Relaxed crystal structures

Hf4C3Sb (P63/mmc), relaxed in r2SCAN:
{"group": "P6_3/mmc", "cell": {"a": 3.343, "c": 24.514}, "sites": [["Hf", "4e", 0, 0, 0.1568], ["Hf", "4f", "1/3", "2/3", 0.0523], ["C", "2a", 0, 0, 0], ["C", "4f", "1/3", "2/3", 0.6103], ["Sb", "2c", "1/3", "2/3", 0.25]]}

HfTiC2 (I41/amd), relaxed in r2SCAN:
{"group": "I4_1/amd", "origin": 1, "cell": {"a": 4.506, "c": 8.966}, "sites": [["Hf", "4a", 0, 0, 0], ["Ti", "4b", 0, 0, 0.5], ["C", "8e", 0, 0, 0.2544]]}

HfZr5N4 (R-3m), relaxed in r2SCAN:
{"group": "R-3m", "cell": {"a": 3.253, "c": 47.289}, "sites": [["Hf", "3a", 0, 0, 0], ["Zr", "3b", 0, 0, 0.5], ["Zr", "6c", 0, 0, 0.1108], ["Zr", "6c", 0, 0, 0.389], ["N", "6c", 0, 0, 0.1943], ["N", "6c", 0, 0, 0.3069]]}
